Relaxed surfaces of Hf3Fe2Si3 (Cmcm)

Miller indices refer to the conventional cell with roughly a = 3.8 Å, b = 9.7 Å, c = 12.6 Å. A slab's termination, or an adsorbate's site, needn't be the most stable one. Unless it was free, the lattice is the bulk crystal's, which may come from another functional.

A (010) slab (12 Fe, 18 Hf and 18 Si atoms), relaxed in LDA:
48
Lattice="3.7645 0 0 0 12.6235 0 0 0 28.1252" pbc="T T F"
Hf 0 1.381 7.698
Hf 0 4.931 7.698
Si 1.882 6.859 7.701
Si 1.882 12.077 7.701
Hf 1.882 9.468 8.25
Si 1.882 3.156 8.433
Fe 0 7.371 8.813
Fe 0 11.565 8.813
Fe 1.882 1.002 9.421
Fe 1.882 5.309 9.421
Si 0 9.468 10.074
Hf 0 3.156 10.35
Si 0 0.497 10.505
Si 0 5.815 10.505
Hf 1.882 7.761 10.892
Hf 1.882 11.175 10.892
Hf 1.882 1.45 12.367
Hf 1.882 4.862 12.367
Si 0 6.863 12.722
Si 0 12.072 12.722
Hf 0 9.468 12.954
Si 0 3.156 13.241
Fe 1.882 7.336 13.796
Fe 1.882 11.6 13.796
Fe 0 1.024 14.329
Fe 0 5.288 14.329
Si 1.882 9.468 14.885
Hf 1.882 3.156 15.172
Si 1.882 0.551 15.403
Si 1.882 5.761 15.403
Hf 0 7.761 15.758
Hf 0 11.174 15.758
Hf 0 1.449 17.233
Hf 0 4.863 17.233
Si 1.882 6.809 17.621
Si 1.882 12.126 17.621
Hf 1.882 9.468 17.775
Si 1.882 3.156 18.051
Fe 0 7.314 18.704
Fe 0 11.621 18.704
Fe 1.882 1.059 19.312
Fe 1.882 5.253 19.312
Si 0 9.468 19.693
Hf 0 3.156 19.875
Si 0 0.547 20.424
Si 0 5.765 20.424
Hf 1.882 7.693 20.427
Hf 1.882 11.242 20.427

A (041) slab (20 Fe, 30 Hf and 30 Si atoms), relaxed in LDA with the first 34 atoms held:
80
Lattice="3.7645 0 0 1.8823 25.7149 0 0 0 28.6991" pbc="T T F"
Si 3.765 10.842 11.802
Fe 1.882 6.63 12.067
Hf 1.882 12.689 12.319
Hf 3.765 23.795 12.294
Hf 1.882 19.175 12.615
Si 3.765 21.183 12.571
Fe 3.765 0.326 12.711
Fe 1.882 2.455 12.874
Si 3.765 7.313 13.015
Hf 1.882 9.321 12.97
Hf 3.765 4.701 13.291
Hf 1.882 15.807 13.267
Fe 1.882 21.866 13.519
Si 3.765 17.654 13.784
Si 3.765 2.175 14.008
Si 3.765 13.927 13.974
Si 1.882 24.163 14.199
Fe 3.765 19.951 14.464
Hf 1.882 0.295 14.716
Hf 3.765 11.401 14.691
Hf 1.882 6.781 15.012
Si 3.765 8.789 14.967
Fe 1.882 13.647 15.108
Fe 3.765 15.776 15.271
Si 1.882 20.634 15.412
Hf 3.765 22.642 15.367
Hf 1.882 3.413 15.664
Hf 1.882 18.022 15.688
Fe 1.882 9.472 15.916
Si 3.765 5.26 16.18
Si 3.765 1.533 16.371
Si 1.882 15.496 16.405
Si 1.882 11.769 16.596
Fe 3.765 7.557 16.86
Si 1.882 20.027 7.527
Hf 1.882 22.581 7.821
Hf 3.765 18.253 7.996
Fe 3.765 20.974 8.558
Hf 3.765 14.858 8.681
Si 1.882 12.966 9.037
Si 1.882 16.725 9.092
Fe 1.882 19.042 9.624
Si 3.765 23.225 9.564
Hf 1.882 10.498 10.043
Si 1.882 7.828 10.07
Hf 1.882 24.992 10.121
Fe 3.765 12.676 10.228
Hf 3.765 5.954 10.402
Fe 1.882 14.8 10.444
Si 3.765 19.749 10.558
Hf 1.882 21.74 10.686
Hf 3.765 17.118 10.957
Hf 3.765 2.519 11.087
Fe 3.765 8.541 11.057
Si 1.882 4.36 11.441
Si 1.882 0.609 11.491
Si 3.765 14.535 11.603
Hf 1.882 24.704 17.035
Hf 3.765 13.614 17.133
Hf 3.765 20.124 17.362
Si 1.882 22.086 17.391
Fe 1.882 1.296 17.543
Hf 3.765 10.13 17.572
Fe 3.765 3.422 17.755
Hf 1.882 5.57 17.941
Si 1.882 8.228 17.87
Hf 3.765 16.736 18.082
Fe 3.765 22.8 18.34
Si 1.882 18.629 18.508
Si 1.882 14.763 18.814
Si 3.765 25.091 18.9
Si 1.882 3.119 18.953
Hf 3.765 1.239 19.307
Fe 1.882 20.928 19.372
Fe 3.765 14.939 19.839
Fe 1.882 16.815 20.036
Hf 1.882 23.541 19.99
Hf 3.765 19.093 20.28
Si 3.765 21.71 20.375
Si 3.765 16.654 21.16

A (001) slab (4 Fe, 6 Hf and 6 Si atoms), relaxed in LDA with the first 6 atoms held:
16
Lattice="3.7645 0 0 1.8823 4.8827 0 0 0 25.9084" pbc="T T F"
Hf 3.765 4.121 10.382
Hf 3.765 1.323 12.097
Si 1.882 3.263 12.097
Hf 3.765 4.121 13.812
Fe 1.882 2.159 14.223
Si 3.765 1.099 14.713
Hf 1.882 1.06 7.604
Fe 3.765 2.791 8.117
Si 1.882 3.893 8.127
Si 3.765 1.093 9.518
Fe 1.882 2.188 9.972
Si 1.882 3.791 15.753
Fe 3.765 2.76 16.329
Hf 1.882 0.699 16.679
Hf 1.882 3.399 18.294
Si 3.765 1.51 18.409

A (021) slab (12 Fe, 18 Hf and 18 Si atoms), relaxed in LDA with the first 23 atoms held:
48
Lattice="3.7645 0 0 1.8823 13.5349 0 0 0 29.6238" pbc="T T F"
Fe 1.882 3.704 11.85
Hf 3.765 5.989 11.863
Fe 3.765 1.58 12.067
Hf 3.765 12.83 12.054
Si 3.765 10.309 12.789
Si 3.765 3.63 13.016
Hf 1.882 8.341 13.188
Fe 1.882 11.149 13.601
Si 1.882 13.53 13.863
Hf 1.882 1.904 14.045
Hf 1.882 5.141 14.426
Si 3.765 7.05 14.607
Fe 3.765 9.432 14.87
Hf 3.765 12.24 15.282
Si 3.765 3.416 15.455
Si 1.882 10.271 15.682
Fe 3.765 5.465 16.404
Hf 1.882 7.75 16.417
Hf 3.765 1.057 16.608
Fe 1.882 3.342 16.621
Si 1.882 12.07 17.343
Si 1.882 5.391 17.57
Hf 3.765 10.102 17.742
Hf 1.882 10.869 7.863
Si 1.882 8.307 8.009
Hf 3.765 6.645 8.775
Fe 3.765 9.409 8.872
Si 3.765 11.791 9.472
Hf 3.765 0.091 9.702
Hf 3.765 3.446 10.081
Si 1.882 5.323 10.106
Fe 1.882 7.691 10.243
Si 1.882 1.64 10.817
Hf 1.882 10.524 10.834
Si 3.765 8.537 11.058
Fe 3.765 12.938 18.203
Si 1.882 1.777 18.345
Hf 3.765 3.671 18.619
Hf 3.765 6.899 19.007
Si 1.882 8.827 19.105
Fe 1.882 11.245 19.514
Hf 3.765 0.39 19.679
Si 1.882 5.088 20.073
Si 3.765 12.162 20.369
Hf 3.765 9.579 20.773
Fe 1.882 7.316 20.929
Fe 3.765 5.427 21.053
Si 3.765 7.337 22.067
